Relaxed surfaces of NiNb2SeS4 (Cmcm)

Miller indices refer to the conventional cell with roughly a = 3.4 Å, b = 13.9 Å, c = 15.3 Å. A slab's termination, or an adsorbate's site, needn't be the most stable one. Unless it was free, the lattice is the bulk crystal's, which may come from another functional.

A (010) slab (8 Nb, 4 Ni, 16 S and 4 Se atoms), relaxed in r2SCAN+rVV10:
32
Lattice="3.4195 0 0 0 15.307 0 0 0 24.7667" pbc="T T F"
S 0 9.82 7.387
S 0 13.141 7.387
S 1.71 0.689 8.004
S 1.71 6.965 8.004
Se 0 3.827 8.184
Ni 0 11.48 8.809
Nb 1.71 9.288 9.036
Nb 1.71 13.672 9.036
Nb 0 1.632 9.57
Nb 0 6.022 9.57
Ni 1.71 3.827 9.799
Se 1.71 11.48 10.42
S 0 8.347 10.603
S 0 14.614 10.603
S 1.71 2.157 11.215
S 1.71 5.496 11.215
S 1.71 9.811 13.552
S 1.71 13.15 13.552
S 0 0.693 14.164
S 0 6.96 14.164
Se 1.71 3.827 14.347
Ni 1.71 11.48 14.967
Nb 0 9.285 15.197
Nb 0 13.675 15.197
Nb 1.71 1.635 15.73
Nb 1.71 6.019 15.73
Ni 0 3.827 15.957
Se 0 11.48 16.583
S 1.71 8.342 16.763
S 1.71 14.618 16.763
S 0 2.166 17.379
S 0 5.487 17.379

A (010) slab with S4 beyond the crystal's formula (16 Nb, 8 Ni, 36 S and 8 Se atoms), relaxed in r2SCAN+rVV10:
68
Lattice="3.4195 0 0 0 30.614 0 0 0 35.8012" pbc="T T F"
S 1.71 14.848 10.003
S 0 15.864 10.599
S 0 9.817 12.89
S 0 13.136 12.887
S 0 25.121 12.906
S 0 28.445 12.904
S 1.71 0.687 13.522
S 1.71 6.96 13.514
S 1.71 16.008 13.537
S 1.71 22.265 13.53
Se 0 3.823 13.7
Se 0 19.129 13.717
Ni 0 11.478 14.313
Ni 0 26.783 14.328
Nb 1.71 9.286 14.541
Nb 1.71 13.672 14.538
Nb 1.71 24.592 14.556
Nb 1.71 28.977 14.553
Nb 0 1.63 15.089
Nb 0 6.02 15.083
Nb 0 16.941 15.112
Nb 0 21.33 15.101
Ni 1.71 3.826 15.315
Ni 1.71 19.132 15.333
Se 1.71 11.48 15.924
Se 1.71 26.785 15.939
S 0 8.349 16.109
S 0 14.605 16.111
S 0 23.655 16.126
S 0 29.918 16.12
S 1.71 2.156 16.733
S 1.71 5.498 16.728
S 1.71 20.804 16.746
S 1.71 17.463 16.755
S 1.71 13.151 19.046
S 1.71 9.81 19.056
S 1.71 25.116 19.073
S 1.71 28.458 19.069
S 0 0.696 19.681
S 0 6.959 19.675
S 0 16.009 19.69
S 0 22.265 19.692
Se 1.71 3.829 19.862
Se 1.71 19.134 19.878
Ni 1.71 11.482 20.468
Ni 1.71 26.788 20.486
Nb 0 9.284 20.7
Nb 0 13.673 20.689
Nb 0 24.594 20.718
Nb 0 28.984 20.713
Nb 1.71 1.637 21.248
Nb 1.71 6.022 21.245
Nb 1.71 16.942 21.263
Nb 1.71 21.328 21.261
Ni 0 3.831 21.473
Ni 0 19.136 21.488
Se 0 11.485 22.085
Se 0 26.791 22.101
S 1.71 8.349 22.272
S 1.71 14.606 22.264
S 1.71 23.654 22.287
S 1.71 29.927 22.279
S 0 2.169 22.897
S 0 5.493 22.895
S 0 17.478 22.915
S 0 20.797 22.911
S 0 14.75 25.202
S 1.71 15.766 25.798

A (010) slab with S10 beyond the crystal's formula (16 Nb, 8 Ni, 42 S and 8 Se atoms), relaxed in r2SCAN+rVV10:
74
Lattice="6.8389 0 0 0 15.307 0 0 0 30.6068" pbc="T T F"
S 0 1.091 6.9
S 1.099 3.996 7.412
S 5.74 3.996 7.412
S 1.466 2.104 7.979
S 5.373 2.104 7.979
S 1.71 9.817 10.293
S 5.129 9.817 10.293
S 1.708 13.151 10.298
S 5.131 13.151 10.298
S 0 0.693 10.946
S 3.419 0.699 10.932
S 0 6.955 10.925
S 3.419 6.955 10.924
Se 1.715 3.829 11.126
Se 5.124 3.829 11.126
Ni 1.709 11.481 11.715
Ni 5.129 11.481 11.715
Nb 0 9.285 11.943
Nb 3.419 9.285 11.944
Nb 0 13.672 11.956
Nb 3.419 13.67 11.95
Nb 1.709 1.636 12.507
Nb 5.13 1.636 12.507
Nb 1.71 6.022 12.5
Nb 5.129 6.022 12.5
Ni 0 3.826 12.738
Ni 3.419 3.828 12.748
Se 0 11.475 13.328
Se 3.419 11.478 13.327
S 1.71 8.355 13.515
S 5.129 8.355 13.515
S 1.712 14.607 13.522
S 5.127 14.607 13.522
S 0 5.504 14.146
S 3.419 5.51 14.149
S 3.419 2.149 14.155
S 0 2.154 14.154
S 0 9.797 16.457
S 3.419 9.803 16.461
S 0 13.158 16.452
S 3.419 13.153 16.453
S 1.707 0.7 17.085
S 5.131 0.7 17.085
S 1.71 6.952 17.092
S 5.129 6.952 17.092
Se 0 3.829 17.28
Se 3.419 3.832 17.278
Ni 0 11.479 17.859
Ni 3.419 11.481 17.869
Nb 1.709 9.285 18.107
Nb 5.13 9.285 18.107
Nb 1.711 13.671 18.1
Nb 5.128 13.671 18.1
Nb 0 1.637 18.657
Nb 3.419 1.635 18.651
Nb 0 6.022 18.663
Nb 3.419 6.022 18.664
Ni 1.71 3.826 18.892
Ni 5.129 3.826 18.892
Se 1.705 11.478 19.481
Se 5.134 11.478 19.481
S 0 8.352 19.683
S 3.419 8.352 19.682
S 0 14.608 19.675
S 3.419 14.614 19.661
S 1.711 2.156 20.309
S 5.128 2.156 20.309
S 1.71 5.49 20.314
S 5.129 5.49 20.314
S 1.953 13.203 22.628
S 4.886 13.203 22.628
S 2.32 11.311 23.195
S 4.519 11.311 23.195
S 3.419 14.216 23.707

A (010) slab (8 Nb, 4 Ni, 16 S and 4 Se atoms), relaxed in RPBE:
32
Lattice="3.4195 0 0 0 15.307 0 0 0 24.8094" pbc="T T F"
S 0 9.798 6.419
S 0 13.162 6.419
S 1.71 0.723 7.092
S 1.71 6.93 7.092
Se 0 3.827 7.301
Ni 0 11.48 7.864
Nb 1.71 9.253 8.098
Nb 1.71 13.708 8.098
Nb 0 1.598 8.724
Nb 0 6.056 8.724
Ni 1.71 3.827 8.958
Se 1.71 11.48 9.521
S 0 8.377 9.729
S 0 14.584 9.729
S 1.71 2.145 10.403
S 1.71 5.508 10.403
S 1.71 9.799 14.406
S 1.71 13.162 14.406
S 0 0.723 15.08
S 0 6.93 15.08
Se 1.71 3.827 15.288
Ni 1.71 11.48 15.851
Nb 0 9.251 16.086
Nb 0 13.709 16.086
Nb 1.71 1.599 16.711
Nb 1.71 6.054 16.711
Ni 0 3.827 16.946
Se 0 11.48 17.509
S 1.71 8.377 17.717
S 1.71 14.584 17.717
S 0 2.145 18.391
S 0 5.509 18.391

A (010) slab with N added as an adsorbate (1 N, 16 Nb, 8 Ni, 32 S and 8 Se atoms), relaxed in RPBE with the first 36 atoms held:
65
Lattice="6.8389 0 0 0 15.307 0 0 0 24.8094" pbc="T T F"
S 0 9.798 5.169
S 3.419 9.798 5.169
S 0 13.162 5.169
S 3.419 13.162 5.169
S 1.71 0.723 5.842
S 5.129 0.723 5.842
S 1.71 6.93 5.842
S 5.129 6.93 5.842
Se 0 3.827 6.051
Se 3.419 3.827 6.051
Ni 0 11.48 6.614
Ni 3.419 11.48 6.614
Nb 1.71 9.253 6.848
Nb 5.129 9.253 6.848
Nb 1.71 13.708 6.848
Nb 5.129 13.708 6.848
Nb 0 1.598 7.474
Nb 3.419 1.598 7.474
Nb 0 6.056 7.474
Nb 3.419 6.056 7.474
Ni 1.71 3.827 7.708
Ni 5.129 3.827 7.708
Se 1.71 11.48 8.271
Se 5.129 11.48 8.271
S 0 8.377 8.479
S 3.419 8.377 8.479
S 0 14.584 8.479
S 3.419 14.584 8.479
S 1.71 2.145 9.153
S 5.129 2.145 9.153
S 1.71 5.508 9.153
S 5.129 5.508 9.153
S 1.71 9.799 13.156
S 5.129 9.799 13.156
S 1.71 13.162 13.156
S 5.129 13.162 13.156
S 0.005 0.754 13.855
S 3.415 0.754 13.855
S 0.056 6.899 13.998
S 3.364 6.899 13.998
Se 5.129 3.871 14.089
Se 1.71 3.839 14.19
Ni 1.71 11.494 14.601
Ni 5.129 11.492 14.606
Nb 0.016 9.297 14.841
Nb 3.403 9.297 14.841
Nb 0.004 13.754 14.834
Nb 3.415 13.754 14.834
Nb 5.129 1.606 15.486
Nb 1.71 1.668 15.536
Nb 5.129 6.137 15.57
Ni 3.481 3.806 15.778
Ni 6.777 3.806 15.778
Nb 1.71 6.437 15.929
N 1.71 8.519 16.016
Se 0.008 11.492 16.263
Se 3.412 11.492 16.263
S 5.129 8.456 16.511
S 1.71 14.561 16.464
S 5.129 14.575 16.474
S 3.428 2.093 17.206
S 6.83 2.093 17.206
S 3.482 5.436 17.277
S 6.776 5.436 17.277
S 1.71 8.121 17.7

A (010) slab (16 Nb, 8 Ni, 32 S and 8 Se atoms), relaxed in RPBE with the first 36 atoms held:
64
Lattice="6.8389 0 0 0 15.307 0 0 0 24.8094" pbc="T T F"
S 0 9.798 5.169
S 3.419 9.798 5.169
S 0 13.162 5.169
S 3.419 13.162 5.169
S 1.71 0.723 5.842
S 5.129 0.723 5.842
S 1.71 6.93 5.842
S 5.129 6.93 5.842
Se 0 3.827 6.051
Se 3.419 3.827 6.051
Ni 0 11.48 6.614
Ni 3.419 11.48 6.614
Nb 1.71 9.253 6.848
Nb 5.129 9.253 6.848
Nb 1.71 13.708 6.848
Nb 5.129 13.708 6.848
Nb 0 1.598 7.474
Nb 3.419 1.598 7.474
Nb 0 6.056 7.474
Nb 3.419 6.056 7.474
Ni 1.71 3.827 7.708
Ni 5.129 3.827 7.708
Se 1.71 11.48 8.271
Se 5.129 11.48 8.271
S 0 8.377 8.479
S 3.419 8.377 8.479
S 0 14.584 8.479
S 3.419 14.584 8.479
S 1.71 2.145 9.153
S 5.129 2.145 9.153
S 1.71 5.508 9.153
S 5.129 5.508 9.153
S 1.71 9.799 13.156
S 5.129 9.799 13.156
S 1.71 13.162 13.156
S 5.129 13.162 13.156
S 0 0.724 13.831
S 3.419 0.724 13.831
S 0 6.927 13.828
S 3.419 6.927 13.828
Se 1.71 3.824 14.043
Se 5.129 3.823 14.042
Ni 1.71 11.48 14.601
Ni 5.129 11.48 14.601
Nb 0 9.248 14.834
Nb 3.419 9.248 14.834
Nb 0 13.711 14.836
Nb 3.419 13.711 14.836
Nb 1.71 1.596 15.464
Nb 5.129 1.595 15.465
Nb 1.71 6.055 15.463
Nb 5.129 6.056 15.458
Ni 3.421 3.824 15.699
Ni 6.838 3.824 15.699
Se 0 11.478 16.256
Se 3.419 11.478 16.256
S 1.71 8.376 16.467
S 5.129 8.376 16.466
S 1.71 14.58 16.47
S 5.129 14.58 16.47
S 0 2.143 17.144
S 3.419 2.143 17.144
S 3.421 5.509 17.14
S 6.838 5.509 17.14

A (010) slab with H added as an adsorbate (1 H, 16 Nb, 8 Ni, 32 S and 8 Se atoms), relaxed in RPBE with the first 36 atoms held:
65
Lattice="6.8389 0 0 0 15.307 0 0 0 24.8094" pbc="T T F"
S 0 9.798 5.169
S 3.419 9.798 5.169
S 0 13.162 5.169
S 3.419 13.162 5.169
S 1.71 0.723 5.842
S 5.129 0.723 5.842
S 1.71 6.93 5.842
S 5.129 6.93 5.842
Se 0 3.827 6.051
Se 3.419 3.827 6.051
Ni 0 11.48 6.614
Ni 3.419 11.48 6.614
Nb 1.71 9.253 6.848
Nb 5.129 9.253 6.848
Nb 1.71 13.708 6.848
Nb 5.129 13.708 6.848
Nb 0 1.598 7.474
Nb 3.419 1.598 7.474
Nb 0 6.056 7.474
Nb 3.419 6.056 7.474
Ni 1.71 3.827 7.708
Ni 5.129 3.827 7.708
Se 1.71 11.48 8.271
Se 5.129 11.48 8.271
S 0 8.377 8.479
S 3.419 8.377 8.479
S 0 14.584 8.479
S 3.419 14.584 8.479
S 1.71 2.145 9.153
S 5.129 2.145 9.153
S 1.71 5.508 9.153
S 5.129 5.508 9.153
S 1.71 9.799 13.156
S 5.129 9.799 13.156
S 1.71 13.162 13.156
S 5.129 13.162 13.156
S 0.008 6.933 13.871
S 3.412 6.933 13.871
S 0.044 0.735 13.992
S 3.376 0.735 13.992
Se 1.71 3.894 14.129
Se 5.129 3.871 14.121
Ni 1.71 11.474 14.603
Ni 5.129 11.462 14.611
Nb 0.002 9.23 14.831
Nb 3.417 9.23 14.831
Nb 3.467 13.631 14.829
Nb 6.791 13.631 14.829
Nb 5.129 1.655 15.512
Nb 5.129 6.124 15.53
Nb 1.71 1.807 15.591
Nb 1.71 6.124 15.567
Ni 3.445 3.895 15.797
Ni 6.813 3.895 15.797
Se 0.001 11.491 16.275
Se 3.418 11.491 16.275
S 1.71 14.643 16.427
S 1.71 8.439 16.512
S 5.129 8.434 16.505
S 5.129 14.572 16.472
S 3.439 2.196 17.243
S 6.819 2.196 17.243
S 3.429 5.58 17.228
S 6.829 5.58 17.228
H 1.71 14.244 17.724

A (010) slab with H added as an adsorbate (1 H, 16 Nb, 8 Ni, 32 S and 8 Se atoms), relaxed in RPBE with the first 36 atoms held:
65
Lattice="6.8389 0 0 0 15.307 0 0 0 24.8094" pbc="T T F"
S 0 9.798 5.169
S 3.419 9.798 5.169
S 0 13.162 5.169
S 3.419 13.162 5.169
S 1.71 0.723 5.842
S 5.129 0.723 5.842
S 1.71 6.93 5.842
S 5.129 6.93 5.842
Se 0 3.827 6.051
Se 3.419 3.827 6.051
Ni 0 11.48 6.614
Ni 3.419 11.48 6.614
Nb 1.71 9.253 6.848
Nb 5.129 9.253 6.848
Nb 1.71 13.708 6.848
Nb 5.129 13.708 6.848
Nb 0 1.598 7.474
Nb 3.419 1.598 7.474
Nb 0 6.056 7.474
Nb 3.419 6.056 7.474
Ni 1.71 3.827 7.708
Ni 5.129 3.827 7.708
Se 1.71 11.48 8.271
Se 5.129 11.48 8.271
S 0 8.377 8.479
S 3.419 8.377 8.479
S 0 14.584 8.479
S 3.419 14.584 8.479
S 1.71 2.145 9.153
S 5.129 2.145 9.153
S 1.71 5.508 9.153
S 5.129 5.508 9.153
S 1.71 9.799 13.156
S 5.129 9.799 13.156
S 1.71 13.162 13.156
S 5.129 13.162 13.156
S 3.421 0.742 13.802
S 0.006 6.916 13.849
S 3.435 6.919 13.841
S 6.819 0.72 13.859
Se 1.696 3.833 14.09
Se 5.162 3.819 14.106
Ni 1.714 11.477 14.6
Ni 5.134 11.474 14.6
Nb 3.409 9.233 14.831
Nb 6.83 9.245 14.834
Nb 0.014 13.681 14.832
Nb 3.442 13.671 14.841
Nb 1.792 1.529 15.388
Nb 5.109 1.593 15.488
Nb 1.71 6.074 15.484
Nb 5.126 6.067 15.497
Ni 3.407 3.825 15.739
Ni 0.031 3.794 15.799
Se 0.004 11.471 16.26
Se 3.424 11.485 16.257
S 1.719 8.392 16.479
S 5.131 8.388 16.48
S 1.708 14.582 16.479
S 5.124 14.574 16.468
S 3.391 2.131 17.155
S 0.019 5.546 17.172
S 3.428 5.513 17.174
H 0.971 1.493 17.439
S 6.642 2.263 17.368

A (010) slab with OH added as an adsorbate (1 H, 16 Nb, 8 Ni, 1 O, 32 S and 8 Se atoms), relaxed in RPBE with the first 36 atoms held:
66
Lattice="6.8389 0 0 0 15.307 0 0 0 24.8094" pbc="T T F"
S 0 9.798 5.169
S 3.419 9.798 5.169
S 0 13.162 5.169
S 3.419 13.162 5.169
S 1.71 0.723 5.842
S 5.129 0.723 5.842
S 1.71 6.93 5.842
S 5.129 6.93 5.842
Se 0 3.827 6.051
Se 3.419 3.827 6.051
Ni 0 11.48 6.614
Ni 3.419 11.48 6.614
Nb 1.71 9.253 6.848
Nb 5.129 9.253 6.848
Nb 1.71 13.708 6.848
Nb 5.129 13.708 6.848
Nb 0 1.598 7.474
Nb 3.419 1.598 7.474
Nb 0 6.056 7.474
Nb 3.419 6.056 7.474
Ni 1.71 3.827 7.708
Ni 5.129 3.827 7.708
Se 1.71 11.48 8.271
Se 5.129 11.48 8.271
S 0 8.377 8.479
S 3.419 8.377 8.479
S 0 14.584 8.479
S 3.419 14.584 8.479
S 1.71 2.145 9.153
S 5.129 2.145 9.153
S 1.71 5.508 9.153
S 5.129 5.508 9.153
S 1.71 9.799 13.156
S 5.129 9.799 13.156
S 1.71 13.162 13.156
S 5.129 13.162 13.156
S 0.008 6.936 13.873
S 3.413 6.936 13.872
S 0.04 0.741 13.996
S 3.374 0.735 14.004
Se 1.71 3.907 14.13
Se 5.131 3.874 14.124
Ni 1.715 11.474 14.604
Ni 5.126 11.461 14.612
Nb 0.002 9.234 14.83
Nb 3.417 9.231 14.833
Nb 3.462 13.632 14.843
Nb 6.803 13.63 14.823
Nb 5.129 1.662 15.521
Nb 5.13 6.129 15.533
Nb 1.711 1.813 15.593
Nb 1.711 6.129 15.569
Ni 3.446 3.901 15.799
Ni 6.814 3.901 15.801
Se 0 11.492 16.273
Se 3.421 11.493 16.281
S 1.707 14.664 16.38
S 1.709 8.443 16.514
S 5.13 8.438 16.507
S 5.139 14.578 16.482
S 3.436 2.201 17.248
S 6.819 2.201 17.25
S 3.43 5.585 17.231
S 6.83 5.586 17.231
O 1.72 14.204 18.002
H 0.819 14.389 18.338

A (010) slab with OH added as an adsorbate (1 H, 16 Nb, 8 Ni, 1 O, 32 S and 8 Se atoms), relaxed in RPBE with the first 36 atoms held:
66
Lattice="6.8389 0 0 0 15.307 0 0 0 24.8094" pbc="T T F"
S 0 9.798 5.169
S 3.419 9.798 5.169
S 0 13.162 5.169
S 3.419 13.162 5.169
S 1.71 0.723 5.842
S 5.129 0.723 5.842
S 1.71 6.93 5.842
S 5.129 6.93 5.842
Se 0 3.827 6.051
Se 3.419 3.827 6.051
Ni 0 11.48 6.614
Ni 3.419 11.48 6.614
Nb 1.71 9.253 6.848
Nb 5.129 9.253 6.848
Nb 1.71 13.708 6.848
Nb 5.129 13.708 6.848
Nb 0 1.598 7.474
Nb 3.419 1.598 7.474
Nb 0 6.056 7.474
Nb 3.419 6.056 7.474
Ni 1.71 3.827 7.708
Ni 5.129 3.827 7.708
Se 1.71 11.48 8.271
Se 5.129 11.48 8.271
S 0 8.377 8.479
S 3.419 8.377 8.479
S 0 14.584 8.479
S 3.419 14.584 8.479
S 1.71 2.145 9.153
S 5.129 2.145 9.153
S 1.71 5.508 9.153
S 5.129 5.508 9.153
S 1.71 9.799 13.156
S 5.129 9.799 13.156
S 1.71 13.162 13.156
S 5.129 13.162 13.156
S 0.003 0.729 13.85
S 0.005 6.934 13.846
S 3.425 6.917 13.847
S 3.427 0.736 13.856
Se 1.708 3.831 14.064
Se 5.127 3.829 14.075
Ni 1.903 11.479 14.518
Ni 5.128 11.479 14.609
Nb 0 9.228 14.842
Nb 0.006 13.731 14.825
Nb 3.424 9.232 14.857
Nb 3.426 13.724 14.861
Nb 1.712 1.608 15.484
Nb 5.127 1.608 15.498
Nb 1.711 6.055 15.487
Nb 5.125 6.064 15.494
Ni 0 3.831 15.725
Ni 3.411 3.83 15.728
Se 6.838 11.491 16.24
Se 3.431 11.478 16.285
S 1.716 8.381 16.48
S 5.144 8.391 16.49
S 1.715 14.584 16.477
S 5.146 14.571 16.491
S 0.008 2.147 17.17
S 3.423 2.145 17.171
S 0.007 5.514 17.168
S 3.425 5.517 17.169
O 6.147 11.47 18.024
H 6.072 12.417 18.264

A (010) slab with H added as an adsorbate (1 H, 16 Nb, 8 Ni, 32 S and 8 Se atoms), relaxed in RPBE with the first 32 atoms held:
65
Lattice="6.8389 0 0 0 15.307 0 0 0 24.8094" pbc="T T F"
S 0 9.798 5.169
S 3.419 9.798 5.169
S 0 13.162 5.169
S 3.419 13.162 5.169
S 1.71 0.723 5.842
S 5.129 0.723 5.842
S 1.71 6.93 5.842
S 5.129 6.93 5.842
Se 0 3.827 6.051
Se 3.419 3.827 6.051
Ni 0 11.48 6.614
Ni 3.419 11.48 6.614
Nb 1.71 9.253 6.848
Nb 5.129 9.253 6.848
Nb 1.71 13.708 6.848
Nb 5.129 13.708 6.848
Nb 0 1.598 7.474
Nb 3.419 1.598 7.474
Nb 0 6.056 7.474
Nb 3.419 6.056 7.474
Ni 1.71 3.827 7.708
Ni 5.129 3.827 7.708
Se 1.71 11.48 8.271
Se 5.129 11.48 8.271
S 0 8.377 8.479
S 3.419 8.377 8.479
S 0 14.584 8.479
S 3.419 14.584 8.479
S 1.71 2.145 9.153
S 5.129 2.145 9.153
S 1.71 5.508 9.153
S 5.129 5.508 9.153
S 5.13 12.984 13.041
S 5.129 9.631 13.102
S 1.71 9.652 13.107
S 1.71 13.021 13.098
S 0.008 6.787 13.817
S 3.412 6.787 13.816
S 0.041 0.587 13.908
S 3.379 0.588 13.908
Se 5.13 3.729 14.052
Se 1.71 3.751 14.06
Ni 1.71 11.33 14.542
Ni 5.129 11.311 14.533
Nb 3.48 13.483 14.739
Nb 6.779 13.483 14.739
Nb 0.003 9.083 14.78
Nb 3.417 9.082 14.781
Nb 5.13 1.51 15.434
Nb 1.71 1.655 15.509
Nb 1.71 5.977 15.505
Nb 5.129 5.974 15.475
Ni 3.442 3.748 15.727
Ni 6.817 3.747 15.728
Se 3.424 11.354 16.204
Se 6.835 11.353 16.204
S 1.71 14.494 16.333
S 5.13 14.424 16.385
S 1.71 8.29 16.462
S 5.129 8.285 16.453
S 3.438 2.041 17.164
S 6.821 2.041 17.165
S 3.428 5.424 17.168
S 6.831 5.424 17.167
H 1.708 14.097 17.632

A (010) slab with H added as an adsorbate (1 H, 16 Nb, 8 Ni, 32 S and 8 Se atoms), relaxed in RPBE with the first 32 atoms held:
65
Lattice="6.8389 0 0 0 15.307 0 0 0 24.8094" pbc="T T F"
S 0 9.798 5.169
S 3.419 9.798 5.169
S 0 13.162 5.169
S 3.419 13.162 5.169
S 1.71 0.723 5.842
S 5.129 0.723 5.842
S 1.71 6.93 5.842
S 5.129 6.93 5.842
Se 0 3.827 6.051
Se 3.419 3.827 6.051
Ni 0 11.48 6.614
Ni 3.419 11.48 6.614
Nb 1.71 9.253 6.848
Nb 5.129 9.253 6.848
Nb 1.71 13.708 6.848
Nb 5.129 13.708 6.848
Nb 0 1.598 7.474
Nb 3.419 1.598 7.474
Nb 0 6.056 7.474
Nb 3.419 6.056 7.474
Ni 1.71 3.827 7.708
Ni 5.129 3.827 7.708
Se 1.71 11.48 8.271
Se 5.129 11.48 8.271
S 0 8.377 8.479
S 3.419 8.377 8.479
S 0 14.584 8.479
S 3.419 14.584 8.479
S 1.71 2.145 9.153
S 5.129 2.145 9.153
S 1.71 5.508 9.153
S 5.129 5.508 9.153
S 1.714 9.793 13.203
S 5.125 9.793 13.203
S 1.714 13.167 13.203
S 5.125 13.167 13.203
S 0 0.734 13.899
S 3.419 0.731 13.878
S 0 6.92 13.899
S 3.419 6.922 13.878
Se 1.706 3.827 14.129
Se 5.133 3.827 14.129
Ni 1.712 11.48 14.642
Ni 5.127 11.48 14.642
Nb 0 9.259 14.875
Nb 3.419 9.261 14.889
Nb 0 13.701 14.875
Nb 3.419 13.699 14.889
Nb 1.739 1.57 15.516
Nb 5.1 1.57 15.516
Nb 1.739 6.084 15.516
Nb 5.1 6.084 15.516
Ni 0 3.827 15.8
Ni 3.419 3.827 15.781
Se 0 11.48 16.299
Se 3.419 11.48 16.305
S 1.71 8.385 16.527
S 5.129 8.385 16.527
S 1.71 14.576 16.527
S 5.129 14.576 16.527
S 3.419 2.145 17.213
S 3.419 5.508 17.213
S 0 2.099 17.258
S 0 5.555 17.258
H 0 3.827 17.44
